Relaxed crystal structures

P4S3 (Pnma), relaxed in r2SCAN+rVV10:
{"group": "Pnma", "cell": {"a": 10.435, "b": 9.567, "c": 13.736}, "sites": [["P", "4c", 0.0192, 0.25, 0.0055], ["P", "4c", 0.078, 0.25, 0.2414], ["P", "4c", 0.2124, 0.25, 0.6807], ["P", "4c", 0.4655, 0.25, 0.9695], ["P", "8d", 0.0477, 0.1331, 0.7471], ["P", "8d", 0.2327, 0.1326, 0.1623], ["S", "4c", 0.1677, 0.25, 0.5314], ["S", "4c", 0.4257, 0.25, 0.358], ["S", "8d", 0.067, 0.5813, 0.3728], ["S", "8d", 0.1479, 0.0823, 0.0287]]}
